Relaxed structures: Fm-3m NaBr(100) on Fm-3m NaF(100)

5 cells of NaBr(100) on 8 of NaF(100), with [031] along [001]; the film is strained by −2.4% and −2.4% in the plane and +1.1% along its normal. The learned potential PET-MAD placed the film on the substrate, for up to three pairs of terminations. DFT then relaxed up to 6 Å on each side of the interface, with the rest of the substrate held and the rest of the film rigid, and the same atoms of each slab alone.

The interface (35 Br, 64 F and 99 Na atoms), relaxed in r2SCAN+rVV10:
198
Lattice="6.4288 6.4288 0 -6.4288 6.4288 0 0 0 50.4" pbc="T T F"
F -3.212 3.213 6.724
F 0.002 3.213 6.724
F -6.427 6.427 6.724
F -3.212 6.427 6.724
F 0.002 6.427 6.724
F 3.216 6.427 6.724
F -3.212 9.641 6.724
F 0.002 9.641 6.724
Na -1.607 4.819 6.76
Na 1.608 4.819 6.76
Na -4.821 8.033 6.76
Na -1.607 8.033 6.76
Na 1.608 8.033 6.76
Na 4.822 8.033 6.76
Na -1.607 11.248 6.76
Na 1.608 11.248 6.76
F -1.6 1.611 9.04
Na -3.209 3.217 9.034
Na 0.006 3.217 9.034
F -4.814 4.825 9.04
F -1.6 4.825 9.04
F 1.615 4.825 9.04
Na -6.423 6.432 9.034
Na -3.209 6.432 9.034
Na 0.006 6.432 9.034
Na 3.22 6.432 9.034
F -4.814 8.04 9.04
F -1.6 8.04 9.04
F 1.615 8.04 9.04
Na -3.209 9.646 9.034
Na 0.006 9.646 9.034
F -1.6 11.254 9.04
F 0 0 11.329
Na -1.607 1.607 11.329
Na 1.607 1.607 11.329
F -3.214 3.214 11.329
F 0 3.214 11.329
F 3.214 3.214 11.329
Na -4.822 4.822 11.329
Na -1.607 4.822 11.329
Na 1.607 4.822 11.329
Na 4.822 4.822 11.329
F -3.214 6.429 11.329
F 0 6.429 11.329
F 3.214 6.429 11.329
Na -1.607 8.036 11.329
Na 1.607 8.036 11.329
F 0 9.643 11.329
Na 0 0 13.601
F -1.607 1.607 13.601
F 1.607 1.607 13.601
Na -3.214 3.214 13.601
Na 0 3.214 13.601
Na 3.214 3.214 13.601
F -4.822 4.822 13.601
F -1.607 4.822 13.601
F 1.607 4.822 13.601
F 4.822 4.822 13.601
Na -3.214 6.429 13.601
Na 0 6.429 13.601
Na 3.214 6.429 13.601
F -1.607 8.036 13.601
F 1.607 8.036 13.601
Na 0 9.643 13.601
F 0 0 15.874
Na -1.607 1.607 15.874
Na 1.607 1.607 15.874
F -3.214 3.214 15.874
F 0 3.214 15.874
F 3.214 3.214 15.874
Na -4.822 4.822 15.874
Na -1.607 4.822 15.874
Na 1.607 4.822 15.874
Na 4.822 4.822 15.874
F -3.214 6.429 15.874
F 0 6.429 15.874
F 3.214 6.429 15.874
Na -1.607 8.036 15.874
Na 1.607 8.036 15.874
F 0 9.643 15.874
F -1.599 1.603 18.135
Na 0.004 3.224 18.139
F -1.615 4.826 18.135
Na 3.21 9.634 18.143
F 1.614 1.617 18.156
Na 3.221 3.225 18.187
F 1.613 4.831 18.162
Na -6.42 6.425 18.163
Na -3.221 6.433 18.163
Na -0.009 6.434 18.169
Na 3.222 6.427 18.169
F -1.615 8.041 18.183
F 1.601 8.029 18.167
Na -0.006 9.636 18.191
F -1.598 11.249 18.183
F 1.603 11.242 18.161
Na -1.581 1.609 20.393
Na 1.612 1.637 20.44
F 0.012 3.242 20.381
Na -1.631 4.821 20.392
F -6.406 6.413 20.446
F -3.231 6.447 20.446
F 3.203 9.616 20.392
Na 1.609 4.852 20.455
F -0.035 6.449 20.46
F 3.247 6.417 20.46
Na -1.634 8.035 20.512
Na 1.603 8.012 20.467
F -0.032 9.621 20.529
F -3.18 9.675 20.518
Na 1.61 11.223 20.451
Na -1.579 11.261 20.51
F -1.531 1.617 22.594
Na -0.015 3.281 22.64
F -1.676 4.807 22.592
F 1.608 1.688 22.679
F 1.595 4.895 22.706
Na -3.294 6.385 22.737
Na -6.336 6.48 22.74
F 1.607 7.968 22.73
Na 3.238 9.571 22.659
F 1.622 11.175 22.704
Na 3.169 3.292 22.845
Na -0.066 6.395 22.771
Na 3.269 6.468 22.77
Na 0.04 9.586 22.861
F -1.714 8.005 23.069
F -1.509 11.304 23.071
Na -2.192 7.817 25.441
Na -1.098 11.577 25.452
Br -0.963 5.192 25.725
Br -4.869 6.491 25.658
Br 4.096 7.792 25.72
Br 2.804 3.878 25.772
Br 0.327 9.095 25.788
Na 1.569 6.494 25.901
Na 0.275 2.576 25.971
Na -3.581 3.981 25.951
Na 2.879 3.908 28.741
Na -1.012 5.227 28.742
Na -4.866 6.489 28.705
Br -2.303 7.764 28.675
Na 4.134 7.756 28.741
Na 0.245 9.071 28.747
Br -1.003 11.646 28.674
Br 0.27 2.64 28.795
Br -3.574 3.911 28.787
Br 1.563 6.489 28.773
Na 0.276 2.632 31.719
Na -3.581 3.918 31.719
Br 2.848 3.918 31.719
Br -1.009 5.204 31.719
Br -4.867 6.49 31.719
Na 1.562 6.49 31.719
Na -2.295 7.775 31.719
Br 4.134 7.775 31.719
Br 0.276 9.061 31.719
Na -1.01 11.633 31.719
Br 0.276 2.632 34.697
Br -3.581 3.918 34.697
Na 2.848 3.918 34.697
Na -1.009 5.204 34.697
Na -4.867 6.49 34.697
Br 1.562 6.49 34.697
Br -2.295 7.775 34.697
Na 4.134 7.775 34.697
Na 0.276 9.061 34.697
Br -1.01 11.633 34.697
Na 0.276 2.632 37.673
Na -3.581 3.918 37.673
Br 2.848 3.918 37.673
Br -1.009 5.204 37.673
Br -4.867 6.49 37.673
Na 1.562 6.49 37.673
Na -2.295 7.775 37.673
Br 4.134 7.775 37.673
Br 0.276 9.061 37.673
Na -1.01 11.633 37.673
Br 0.279 2.633 40.63
Br -3.579 3.918 40.63
Br 1.564 6.49 40.63
Br -2.293 7.776 40.63
Br -1.007 11.633 40.63
Na 2.855 3.922 40.67
Na -1.002 5.208 40.67
Na -4.859 6.494 40.67
Na 4.141 7.779 40.67
Na 0.284 9.065 40.67
Na 0.279 2.632 43.551
Na -3.578 3.918 43.551
Na 1.565 6.49 43.551
Na -2.293 7.776 43.551
Na -1.007 11.633 43.551
Br 2.85 3.917 43.697
Br -1.007 5.203 43.697
Br -4.865 6.489 43.697
Br 4.136 7.774 43.697
Br 0.278 9.06 43.697

The strained slab of Fm-3m NaBr(100) alone (35 Br and 35 Na atoms), relaxed in r2SCAN+rVV10:
70
Lattice="6.4288 6.4288 0 -6.4288 6.4288 0 0 0 32" pbc="T T F"
Br 2.851 3.916 7.005
Br -1.007 5.202 7.004
Br -4.864 6.49 7.005
Br 4.136 7.774 7.005
Br 0.28 9.059 7.005
Na 0.28 2.632 7.154
Na -3.578 3.919 7.152
Na 1.566 6.487 7.154
Na -2.293 7.776 7.152
Na -1.007 11.632 7.152
Na 2.846 3.917 10.022
Na -1.01 5.203 10.016
Na -4.867 6.489 10.016
Na 4.133 7.774 10.013
Na 0.276 9.058 10.018
Br 0.275 2.63 10.065
Br -3.582 3.916 10.064
Br 1.561 6.487 10.063
Br -2.296 7.774 10.064
Br -1.012 11.63 10.064
Na 0.274 2.631 13.019
Na -3.583 3.917 13.019
Br 2.846 3.917 13.019
Br -1.012 5.203 13.019
Br -4.869 6.488 13.019
Na 1.56 6.488 13.019
Na -2.297 7.774 13.019
Br 4.132 7.774 13.019
Br 0.274 9.06 13.019
Na -1.012 11.632 13.019
Br 0.274 2.631 15.996
Br -3.583 3.917 15.996
Na 2.846 3.917 15.996
Na -1.012 5.203 15.996
Na -4.869 6.488 15.996
Br 1.56 6.488 15.996
Br -2.297 7.774 15.996
Na 4.132 7.774 15.996
Na 0.274 9.06 15.996
Br -1.012 11.632 15.996
Na 0.274 2.631 18.973
Na -3.583 3.917 18.973
Br 2.846 3.917 18.973
Br -1.012 5.203 18.973
Br -4.869 6.488 18.973
Na 1.56 6.488 18.973
Na -2.297 7.774 18.973
Br 4.132 7.774 18.973
Br 0.274 9.06 18.973
Na -1.012 11.632 18.973
Br 0.277 2.631 21.929
Br -3.581 3.917 21.929
Br 1.562 6.489 21.929
Br -2.295 7.775 21.929
Br -1.009 11.632 21.929
Na 2.853 3.921 21.97
Na -1.004 5.207 21.97
Na -4.862 6.492 21.97
Na 4.139 7.778 21.97
Na 0.281 9.064 21.97
Na 0.277 2.631 24.851
Na -3.58 3.917 24.851
Na 1.563 6.489 24.851
Na -2.295 7.774 24.851
Na -1.009 11.632 24.851
Br 2.848 3.916 24.996
Br -1.009 5.202 24.996
Br -4.867 6.487 24.996
Br 4.134 7.773 24.996
Br 0.276 9.059 24.996
